Relaxed structures from a DFT study of the etch step *PtCl + *Cl → PtCl2(g) (the Pt is an adatom, and takes Cl from the terrace) on Pt(111) with 3.7 Cl per nm² on its terrace

They can include metastable forms and reference structures, such as a clean host or a free molecule. Learned potentials proposed many of the starting structures, and made any amorphous part.

A slab (Cl5Pt65), relaxed in r2SCAN+rVV10 with the first 32 atoms held:
70
Lattice="11.1024 0 0 -5.5512 9.615 0 0 0 25" pbc="T T F"
Pt 0 1.603 6
Pt 2.776 1.603 6
Pt 5.551 1.603 6
Pt 8.327 1.603 6
Pt -1.388 4.006 6
Pt 1.388 4.006 6
Pt 4.163 4.006 6
Pt 6.939 4.006 6
Pt -2.776 6.41 6
Pt 0 6.41 6
Pt 2.776 6.41 6
Pt 5.551 6.41 6
Pt -4.163 8.814 6
Pt -1.388 8.814 6
Pt 1.388 8.814 6
Pt 4.163 8.814 6
Pt 1.388 0.801 8.266
Pt 4.163 0.801 8.266
Pt 6.939 0.801 8.266
Pt 9.715 0.801 8.266
Pt 0 3.205 8.266
Pt 2.776 3.205 8.266
Pt 5.551 3.205 8.266
Pt 8.327 3.205 8.266
Pt -1.388 5.609 8.266
Pt 1.388 5.609 8.266
Pt 4.163 5.609 8.266
Pt 6.939 5.609 8.266
Pt -2.776 8.012 8.266
Pt 0 8.012 8.266
Pt 2.776 8.012 8.266
Pt 5.551 8.012 8.266
Pt 8.349 0.01 10.514
Pt 1.413 2.4 10.476
Pt 0.006 4.812 10.489
Pt 2.82 4.787 10.492
Pt 5.576 4.758 10.534
Pt 8.335 4.79 10.503
Pt -4.103 7.212 10.534
Pt 1.392 7.192 10.492
Pt 4.187 7.185 10.481
Pt -5.499 9.585 10.474
Pt -2.714 9.585 10.502
Pt 0.033 9.609 10.51
Pt -1.358 2.361 10.553
Pt 4.195 2.386 10.559
Pt 6.959 2.399 10.671
Pt -1.359 7.188 10.655
Pt 0.008 1.558 12.746
Pt 2.919 1.589 12.719
Pt 1.451 3.874 12.68
Pt 2.955 6.428 12.725
Pt 5.633 6.366 12.738
Pt 4.282 8.763 12.743
Pt -1.271 3.972 12.762
Pt -4.05 8.662 12.774
Pt 1.536 8.708 12.753
Pt 5.72 1.53 12.896
Pt 8.431 1.509 12.946
Pt 7.071 3.906 12.89
Pt 4.291 3.982 12.891
Pt -2.581 6.337 12.899
Pt 0.168 6.319 12.933
Pt -1.211 8.677 12.875
Cl 1.441 0.705 14.581
Pt 1.813 5.344 14.714
Cl 4.956 0.335 14.83
Cl 7.561 5.256 14.817
Cl 8.603 1.404 15.211
Cl 3.753 4.208 15.301

A slab (Cl5Pt65), relaxed in r2SCAN+rVV10 with the first 32 atoms held:
70
Lattice="11.1024 0 0 -5.5512 9.615 0 0 0 25" pbc="T T F"
Pt 0 1.603 6
Pt 2.776 1.603 6
Pt 5.551 1.603 6
Pt 8.327 1.603 6
Pt -1.388 4.006 6
Pt 1.388 4.006 6
Pt 4.163 4.006 6
Pt 6.939 4.006 6
Pt -2.776 6.41 6
Pt 0 6.41 6
Pt 2.776 6.41 6
Pt 5.551 6.41 6
Pt -4.163 8.814 6
Pt -1.388 8.814 6
Pt 1.388 8.814 6
Pt 4.163 8.814 6
Pt 1.388 0.801 8.266
Pt 4.163 0.801 8.266
Pt 6.939 0.801 8.266
Pt 9.715 0.801 8.266
Pt 0 3.205 8.266
Pt 2.776 3.205 8.266
Pt 5.551 3.205 8.266
Pt 8.327 3.205 8.266
Pt -1.388 5.609 8.266
Pt 1.388 5.609 8.266
Pt 4.163 5.609 8.266
Pt 6.939 5.609 8.266
Pt -2.776 8.012 8.266
Pt 0 8.012 8.266
Pt 2.776 8.012 8.266
Pt 5.551 8.012 8.266
Pt 0.049 0.002 10.517
Pt 5.571 0.006 10.501
Pt -1.365 2.387 10.504
Pt 1.409 2.394 10.5
Pt 4.21 2.411 10.527
Pt -2.757 4.788 10.502
Pt 0.013 4.829 10.489
Pt 2.818 4.792 10.482
Pt -4.115 7.182 10.498
Pt 1.386 7.208 10.496
Pt 4.182 7.203 10.482
Pt -2.749 9.564 10.532
Pt 2.826 9.6 10.526
Pt 6.939 2.404 10.625
Pt 5.578 4.803 10.575
Pt -1.357 7.208 10.655
Pt 2.866 1.567 12.724
Pt -1.246 3.947 12.748
Pt 1.472 3.88 12.68
Pt 5.638 6.294 12.731
Pt 2.916 6.438 12.691
Pt 8.444 1.56 12.832
Pt -3.972 8.787 12.771
Pt 1.484 8.76 12.773
Pt 4.19 8.84 12.772
Pt 0.082 1.546 12.851
Pt 5.723 1.552 12.883
Pt 4.26 3.921 12.893
Pt 7.101 3.887 12.895
Pt -2.568 6.331 12.873
Pt 0.161 6.328 12.94
Pt -1.222 8.694 12.894
Cl 5.681 7.93 14.57
Pt 1.818 5.354 14.711
Cl 4.745 0.471 14.81
Cl 7.775 5.114 14.841
Cl 0.085 1.815 15.132
Cl 3.768 4.228 15.289

A slab (Cl5Pt65), relaxed in r2SCAN+rVV10 with the first 32 atoms held:
70
Lattice="11.1024 0 0 -5.5512 9.615 0 0 0 25" pbc="T T F"
Pt 0 1.603 6
Pt 2.776 1.603 6
Pt 5.551 1.603 6
Pt 8.327 1.603 6
Pt -1.388 4.006 6
Pt 1.388 4.006 6
Pt 4.163 4.006 6
Pt 6.939 4.006 6
Pt -2.776 6.41 6
Pt 0 6.41 6
Pt 2.776 6.41 6
Pt 5.551 6.41 6
Pt -4.163 8.814 6
Pt -1.388 8.814 6
Pt 1.388 8.814 6
Pt 4.163 8.814 6
Pt 1.388 0.801 8.266
Pt 4.163 0.801 8.266
Pt 6.939 0.801 8.266
Pt 9.715 0.801 8.266
Pt 0 3.205 8.266
Pt 2.776 3.205 8.266
Pt 5.551 3.205 8.266
Pt 8.327 3.205 8.266
Pt -1.388 5.609 8.266
Pt 1.388 5.609 8.266
Pt 4.163 5.609 8.266
Pt 6.939 5.609 8.266
Pt -2.776 8.012 8.266
Pt 0 8.012 8.266
Pt 2.776 8.012 8.266
Pt 5.551 8.012 8.266
Pt 0.027 0.021 10.513
Pt 2.793 0.014 10.482
Pt -1.382 2.403 10.489
Pt 4.188 2.405 10.487
Pt 6.966 2.402 10.517
Pt 0.011 4.797 10.494
Pt 2.771 4.78 10.481
Pt 5.558 4.825 10.531
Pt -1.382 7.201 10.501
Pt 1.382 7.228 10.489
Pt 4.172 7.231 10.547
Pt 6.932 7.212 10.522
Pt 2.757 9.602 10.518
Pt 5.547 0.02 10.64
Pt 1.363 2.419 10.573
Pt 8.301 4.817 10.608
Pt 8.34 1.635 12.733
Pt 4.135 4.011 12.736
Pt -0.064 6.427 12.704
Pt 2.861 6.404 12.695
Pt -4.174 8.886 12.725
Pt 2.838 1.643 12.775
Pt 0.126 1.7 12.838
Pt -1.295 4.003 12.796
Pt -2.764 6.342 12.827
Pt 4.201 8.753 12.766
Pt -1.325 8.866 12.812
Pt 5.583 1.58 12.865
Pt 1.434 4.035 12.934
Pt 7.023 4 12.871
Pt 5.607 6.362 12.871
Pt 1.445 8.782 12.906
Cl 9.872 0.768 14.633
Cl -2.659 8.022 14.638
Pt 1.414 5.94 14.717
Cl 6.013 2.927 14.792
Cl 5.377 6.461 15.148
Cl 1.417 8.198 15.311

A slab (Cl5Pt65), relaxed in r2SCAN+rVV10 with the first 32 atoms held:
70
Lattice="11.1024 0 0 -5.5512 9.615 0 0 0 22.5" pbc="T T F"
Pt 0 1.603 6
Pt 2.776 1.603 6
Pt 5.551 1.603 6
Pt 8.327 1.603 6
Pt -1.388 4.006 6
Pt 1.388 4.006 6
Pt 4.163 4.006 6
Pt 6.939 4.006 6
Pt -2.776 6.41 6
Pt 0 6.41 6
Pt 2.776 6.41 6
Pt 5.551 6.41 6
Pt -4.163 8.814 6
Pt -1.388 8.814 6
Pt 1.388 8.814 6
Pt 4.163 8.814 6
Pt 1.388 0.801 8.266
Pt 4.163 0.801 8.266
Pt 6.939 0.801 8.266
Pt 9.715 0.801 8.266
Pt 0 3.205 8.266
Pt 2.776 3.205 8.266
Pt 5.551 3.205 8.266
Pt 8.327 3.205 8.266
Pt -1.388 5.609 8.266
Pt 1.388 5.609 8.266
Pt 4.163 5.609 8.266
Pt 6.939 5.609 8.266
Pt -2.776 8.012 8.266
Pt 0 8.012 8.266
Pt 2.776 8.012 8.266
Pt 5.551 8.012 8.266
Pt 8.349 0.009 10.514
Pt 1.413 2.4 10.475
Pt 0.005 4.811 10.489
Pt 2.819 4.787 10.493
Pt 5.576 4.758 10.533
Pt 8.335 4.79 10.503
Pt -4.102 7.212 10.534
Pt 1.392 7.191 10.492
Pt 4.187 7.185 10.481
Pt -5.499 9.585 10.474
Pt -2.714 9.585 10.502
Pt 0.033 9.608 10.51
Pt -1.358 2.361 10.554
Pt 4.195 2.386 10.558
Pt 6.959 2.399 10.67
Pt -1.359 7.187 10.656
Pt 0.008 1.557 12.746
Pt 2.92 1.589 12.718
Pt 1.451 3.874 12.68
Pt 2.956 6.428 12.725
Pt 5.633 6.366 12.738
Pt 4.282 8.764 12.743
Pt -1.271 3.971 12.762
Pt -4.048 8.662 12.774
Pt 1.535 8.707 12.753
Pt 5.72 1.529 12.895
Pt 8.431 1.508 12.947
Pt 7.071 3.903 12.888
Pt 4.292 3.982 12.89
Pt -2.581 6.336 12.899
Pt 0.169 6.317 12.934
Pt -1.21 8.676 12.875
Cl 1.438 0.703 14.581
Pt 1.816 5.343 14.714
Cl 4.956 0.335 14.829
Cl 7.556 5.259 14.816
Cl 8.59 1.418 15.212
Cl 3.757 4.206 15.299

A slab (Cl3Pt64), relaxed in r2SCAN+rVV10 with the first 32 atoms held:
67
Lattice="11.1024 0 0 -5.5512 9.615 0 0 0 22.5" pbc="T T F"
Pt 0 1.603 6
Pt 2.776 1.603 6
Pt 5.551 1.603 6
Pt 8.327 1.603 6
Pt -1.388 4.006 6
Pt 1.388 4.006 6
Pt 4.163 4.006 6
Pt 6.939 4.006 6
Pt -2.776 6.41 6
Pt 0 6.41 6
Pt 2.776 6.41 6
Pt 5.551 6.41 6
Pt -4.163 8.814 6
Pt -1.388 8.814 6
Pt 1.388 8.814 6
Pt 4.163 8.814 6
Pt 1.388 0.801 8.266
Pt 4.163 0.801 8.266
Pt 6.939 0.801 8.266
Pt 9.715 0.801 8.266
Pt 0 3.205 8.266
Pt 2.776 3.205 8.266
Pt 5.551 3.205 8.266
Pt 8.327 3.205 8.266
Pt -1.388 5.609 8.266
Pt 1.388 5.609 8.266
Pt 4.163 5.609 8.266
Pt 6.939 5.609 8.266
Pt -2.776 8.012 8.266
Pt 0 8.012 8.266
Pt 2.776 8.012 8.266
Pt 5.551 8.012 8.266
Pt 11.081 0.002 10.487
Pt 4.168 2.377 10.531
Pt 6.933 2.42 10.516
Pt 9.691 2.376 10.533
Pt -2.764 4.8 10.494
Pt 0.004 4.795 10.491
Pt 2.747 4.804 10.493
Pt 5.535 4.799 10.499
Pt 1.374 7.23 10.542
Pt 4.164 7.182 10.536
Pt 6.925 7.19 10.5
Pt -2.785 9.612 10.503
Pt -0.01 9.595 10.509
Pt 2.753 9.605 10.499
Pt 1.412 2.385 10.55
Pt -1.415 7.214 10.6
Pt 5.454 1.628 12.738
Pt 6.919 3.923 12.738
Pt -4.253 8.783 12.721
Pt -0.015 1.59 12.822
Pt 8.414 1.616 12.793
Pt -1.35 3.991 12.788
Pt 1.352 3.985 12.84
Pt 4.079 4.009 12.764
Pt 0.013 6.314 12.833
Pt 2.717 6.335 12.829
Pt -2.726 6.395 12.798
Pt 5.413 6.435 12.798
Pt 1.37 8.668 12.803
Pt -1.437 8.753 12.828
Pt 4.124 8.81 12.772
Pt 2.652 1.605 12.858
Cl 6.948 0.762 14.572
Cl 6.91 5.6 14.602
Cl 3.387 0.339 14.807

A slab (Cl3Pt64), relaxed in r2SCAN+rVV10 with the first 32 atoms held:
67
Lattice="11.1024 0 0 -5.5512 9.615 0 0 0 22.5" pbc="T T F"
Pt 0 1.603 6
Pt 2.776 1.603 6
Pt 5.551 1.603 6
Pt 8.327 1.603 6
Pt -1.388 4.006 6
Pt 1.388 4.006 6
Pt 4.163 4.006 6
Pt 6.939 4.006 6
Pt -2.776 6.41 6
Pt 0 6.41 6
Pt 2.776 6.41 6
Pt 5.551 6.41 6
Pt -4.163 8.814 6
Pt -1.388 8.814 6
Pt 1.388 8.814 6
Pt 4.163 8.814 6
Pt 1.388 0.801 8.266
Pt 4.163 0.801 8.266
Pt 6.939 0.801 8.266
Pt 9.715 0.801 8.266
Pt 0 3.205 8.266
Pt 2.776 3.205 8.266
Pt 5.551 3.205 8.266
Pt 8.327 3.205 8.266
Pt -1.388 5.609 8.266
Pt 1.388 5.609 8.266
Pt 4.163 5.609 8.266
Pt 6.939 5.609 8.266
Pt -2.776 8.012 8.266
Pt 0 8.012 8.266
Pt 2.776 8.012 8.266
Pt 5.551 8.012 8.266
Pt 5.539 0.014 10.544
Pt 1.371 2.399 10.499
Pt 4.144 2.396 10.515
Pt 6.933 2.399 10.5
Pt 9.711 2.403 10.487
Pt 2.779 4.791 10.528
Pt 5.551 4.807 10.487
Pt 8.309 4.786 10.536
Pt -4.158 7.216 10.492
Pt -1.391 7.2 10.497
Pt 1.367 7.208 10.503
Pt 4.158 7.212 10.49
Pt 2.742 9.586 10.538
Pt 5.543 9.604 10.492
Pt 2.784 0.006 10.592
Pt 0.024 4.815 10.593
Pt 4.106 4.081 12.725
Pt -0.076 1.533 12.77
Pt 2.674 1.519 12.83
Pt 5.538 1.5 12.755
Pt 8.351 1.598 12.773
Pt -1.416 3.949 12.827
Pt 7.008 4.046 12.787
Pt -0.034 6.306 12.808
Pt -2.815 6.41 12.783
Pt 2.772 6.435 12.761
Pt 5.534 6.421 12.776
Pt -4.252 8.755 12.833
Pt -1.516 8.793 12.812
Pt 1.487 8.825 12.813
Pt 4.181 8.787 12.82
Pt 1.302 3.969 12.863
Cl 5.592 3.156 14.578
Cl -0.019 7.964 14.61
Cl 2.066 2.787 14.811

A slab (Cl3Pt64), relaxed in r2SCAN+rVV10 with the first 32 atoms held:
67
Lattice="11.1024 0 0 -5.5512 9.615 0 0 0 22.5" pbc="T T F"
Pt 0 1.603 6
Pt 2.776 1.603 6
Pt 5.551 1.603 6
Pt 8.327 1.603 6
Pt -1.388 4.006 6
Pt 1.388 4.006 6
Pt 4.163 4.006 6
Pt 6.939 4.006 6
Pt -2.776 6.41 6
Pt 0 6.41 6
Pt 2.776 6.41 6
Pt 5.551 6.41 6
Pt -4.163 8.814 6
Pt -1.388 8.814 6
Pt 1.388 8.814 6
Pt 4.163 8.814 6
Pt 1.388 0.801 8.266
Pt 4.163 0.801 8.266
Pt 6.939 0.801 8.266
Pt 9.715 0.801 8.266
Pt 0 3.205 8.266
Pt 2.776 3.205 8.266
Pt 5.551 3.205 8.266
Pt 8.327 3.205 8.266
Pt -1.388 5.609 8.266
Pt 1.388 5.609 8.266
Pt 4.163 5.609 8.266
Pt 6.939 5.609 8.266
Pt -2.776 8.012 8.266
Pt 0 8.012 8.266
Pt 2.776 8.012 8.266
Pt 5.551 8.012 8.266
Pt -1.388 2.404 10.499
Pt 1.391 2.406 10.516
Pt 4.163 2.43 10.537
Pt 6.936 2.406 10.516
Pt 0.005 4.813 10.516
Pt 2.764 4.803 10.538
Pt 5.562 4.803 10.538
Pt 8.321 4.813 10.517
Pt -1.388 7.216 10.491
Pt 1.413 7.2 10.543
Pt 4.163 7.203 10.505
Pt 6.914 7.2 10.543
Pt -5.544 9.612 10.495
Pt -2.771 9.609 10.494
Pt -0.005 9.609 10.494
Pt 2.768 9.612 10.495
Pt 2.77 1.545 12.785
Pt 5.557 1.545 12.784
Pt -0.01 1.576 12.778
Pt 8.337 1.576 12.778
Pt 4.163 3.891 12.78
Pt -1.388 4.016 12.765
Pt 1.35 3.983 12.833
Pt 6.976 3.982 12.833
Pt -2.728 6.446 12.795
Pt -0.049 6.446 12.794
Pt 2.674 6.494 12.789
Pt 5.653 6.494 12.789
Pt -1.388 8.818 12.817
Pt -4.134 8.85 12.807
Pt 1.358 8.85 12.807
Pt 4.163 8.851 12.765
Cl 4.163 5.649 14.516
Cl 1.15 3.824 15.104
Cl 7.172 3.815 15.105

A slab (Cl5Pt65), relaxed in r2SCAN+rVV10 with the first 32 atoms held:
70
Lattice="11.1024 0 0 -5.5512 9.615 0 0 0 22.5" pbc="T T F"
Pt 0 1.603 6
Pt 2.776 1.603 6
Pt 5.551 1.603 6
Pt 8.327 1.603 6
Pt -1.388 4.006 6
Pt 1.388 4.006 6
Pt 4.163 4.006 6
Pt 6.939 4.006 6
Pt -2.776 6.41 6
Pt 0 6.41 6
Pt 2.776 6.41 6
Pt 5.551 6.41 6
Pt -4.163 8.814 6
Pt -1.388 8.814 6
Pt 1.388 8.814 6
Pt 4.163 8.814 6
Pt 1.388 0.801 8.266
Pt 4.163 0.801 8.266
Pt 6.939 0.801 8.266
Pt 9.715 0.801 8.266
Pt 0 3.205 8.266
Pt 2.776 3.205 8.266
Pt 5.551 3.205 8.266
Pt 8.327 3.205 8.266
Pt -1.388 5.609 8.266
Pt 1.388 5.609 8.266
Pt 4.163 5.609 8.266
Pt 6.939 5.609 8.266
Pt -2.776 8.012 8.266
Pt 0 8.012 8.266
Pt 2.776 8.012 8.266
Pt 5.551 8.012 8.266
Pt 0.001 0.019 10.48
Pt 2.805 0.031 10.468
Pt 5.579 0 10.507
Pt 8.334 0.017 10.549
Pt -1.375 2.431 10.5
Pt 4.161 2.436 10.481
Pt 6.939 2.427 10.465
Pt -2.768 4.835 10.508
Pt 2.766 4.839 10.513
Pt 5.564 4.831 10.524
Pt -4.159 7.228 10.497
Pt 1.407 7.227 10.515
Pt 1.373 2.437 10.557
Pt -0.002 4.827 10.564
Pt -1.379 7.207 10.584
Pt 4.18 7.223 10.647
Pt 8.317 1.601 12.699
Pt 6.858 4.068 12.72
Pt -4.062 8.917 12.706
Pt 0.117 1.654 12.798
Pt 2.857 1.661 12.812
Pt 5.533 1.683 12.764
Pt -1.278 4.131 12.763
Pt 4.16 4.057 12.788
Pt -2.702 6.563 12.829
Pt 4.23 8.843 12.848
Pt 1.366 8.916 12.85
Pt -1.363 8.953 12.816
Pt 1.469 4.029 12.859
Pt 2.811 6.483 12.868
Pt 5.557 6.494 12.877
Pt 0.012 6.55 12.852
Cl 8.381 3.291 14.553
Cl 10.473 0.437 14.801
Cl 6.966 6.508 14.812
Pt 1.397 6.442 15.107
Cl 1.375 8.705 15.24
Cl 1.43 4.185 15.255

A slab (Cl5Pt65), relaxed in r2SCAN+rVV10 with the first 32 atoms held:
70
Lattice="11.1024 0 0 -5.5512 9.615 0 0 0 22.5" pbc="T T F"
Pt 0 1.603 6
Pt 2.776 1.603 6
Pt 5.551 1.603 6
Pt 8.327 1.603 6
Pt -1.388 4.006 6
Pt 1.388 4.006 6
Pt 4.163 4.006 6
Pt 6.939 4.006 6
Pt -2.776 6.41 6
Pt 0 6.41 6
Pt 2.776 6.41 6
Pt 5.551 6.41 6
Pt -4.163 8.814 6
Pt -1.388 8.814 6
Pt 1.388 8.814 6
Pt 4.163 8.814 6
Pt 1.388 0.801 8.266
Pt 4.163 0.801 8.266
Pt 6.939 0.801 8.266
Pt 9.715 0.801 8.266
Pt 0 3.205 8.266
Pt 2.776 3.205 8.266
Pt 5.551 3.205 8.266
Pt 8.327 3.205 8.266
Pt -1.388 5.609 8.266
Pt 1.388 5.609 8.266
Pt 4.163 5.609 8.266
Pt 6.939 5.609 8.266
Pt -2.776 8.012 8.266
Pt 0 8.012 8.266
Pt 2.776 8.012 8.266
Pt 5.551 8.012 8.266
Pt 0 0.045 10.495
Pt 5.562 0.048 10.503
Pt -1.393 2.458 10.487
Pt 1.417 2.456 10.496
Pt 4.152 2.454 10.504
Pt 6.954 2.453 10.49
Pt -2.762 4.864 10.496
Pt 2.772 4.877 10.507
Pt 5.528 4.851 10.5
Pt -4.161 7.267 10.481
Pt -1.377 7.272 10.484
Pt 1.407 7.278 10.521
Pt 4.147 7.28 10.525
Pt 2.782 0.033 10.614
Pt -0.002 4.835 10.57
Pt 8.331 0.067 10.689
Pt 0.041 1.796 12.695
Pt 5.567 1.82 12.734
Pt 6.925 4.206 12.746
Pt 5.6 6.545 12.736
Pt -0.008 6.565 12.746
Pt 2.804 1.785 12.838
Pt 1.396 4.22 12.824
Pt 4.213 4.215 12.817
Pt -2.764 6.561 12.762
Pt 2.797 6.651 12.83
Pt -4.121 8.982 12.837
Pt -1.401 8.989 12.84
Pt 8.339 1.809 12.864
Pt -1.33 4.203 12.852
Pt 1.409 9.05 12.892
Pt 4.168 9.038 12.884
Cl 8.89 3.077 14.833
Cl -0.012 8.811 14.817
Cl 5.584 8.824 14.812
Pt 2.79 4.155 15.08
Cl 2.774 1.897 15.228
Cl 2.791 6.412 15.211

A slab (Cl5Pt65), relaxed in r2SCAN+rVV10 with the first 32 atoms held:
70
Lattice="11.1024 0 0 -5.5512 9.615 0 0 0 22.5" pbc="T T F"
Pt 0 1.603 6
Pt 2.776 1.603 6
Pt 5.551 1.603 6
Pt 8.327 1.603 6
Pt -1.388 4.006 6
Pt 1.388 4.006 6
Pt 4.163 4.006 6
Pt 6.939 4.006 6
Pt -2.776 6.41 6
Pt 0 6.41 6
Pt 2.776 6.41 6
Pt 5.551 6.41 6
Pt -4.163 8.814 6
Pt -1.388 8.814 6
Pt 1.388 8.814 6
Pt 4.163 8.814 6
Pt 1.388 0.801 8.266
Pt 4.163 0.801 8.266
Pt 6.939 0.801 8.266
Pt 9.715 0.801 8.266
Pt 0 3.205 8.266
Pt 2.776 3.205 8.266
Pt 5.551 3.205 8.266
Pt 8.327 3.205 8.266
Pt -1.388 5.609 8.266
Pt 1.388 5.609 8.266
Pt 4.163 5.609 8.266
Pt 6.939 5.609 8.266
Pt -2.776 8.012 8.266
Pt 0 8.012 8.266
Pt 2.776 8.012 8.266
Pt 5.551 8.012 8.266
Pt 5.584 0 10.521
Pt -1.371 2.398 10.485
Pt 1.428 2.409 10.495
Pt 4.192 2.387 10.508
Pt 6.963 2.378 10.516
Pt -2.75 4.802 10.477
Pt 2.785 4.793 10.506
Pt 5.547 4.791 10.493
Pt -4.139 7.216 10.495
Pt -1.356 7.214 10.486
Pt 1.409 7.215 10.495
Pt 4.184 7.221 10.491
Pt -5.524 9.601 10.488
Pt 0.007 4.802 10.591
Pt -2.761 9.603 10.626
Pt 2.815 9.612 10.661
Pt 0.109 1.593 12.693
Pt 6.998 4.042 12.728
Pt -2.73 6.39 12.746
Pt 2.88 6.379 12.741
Pt 5.631 6.359 12.745
Pt 2.873 1.589 12.841
Pt 5.688 1.586 12.812
Pt -1.309 3.994 12.825
Pt 1.481 3.994 12.838
Pt 4.286 4.016 12.811
Pt 0.063 6.322 12.778
Pt -1.376 8.806 12.796
Pt 1.531 8.796 12.836
Pt 8.447 1.558 12.864
Pt -4.073 8.819 12.874
Pt 4.256 8.776 12.87
Cl 0.108 7.915 14.641
Cl 8.966 2.874 14.811
Cl 5.639 8.643 14.845
Pt 3.529 2.836 15.086
Cl 5.501 1.74 15.205
Cl 1.553 3.934 15.239
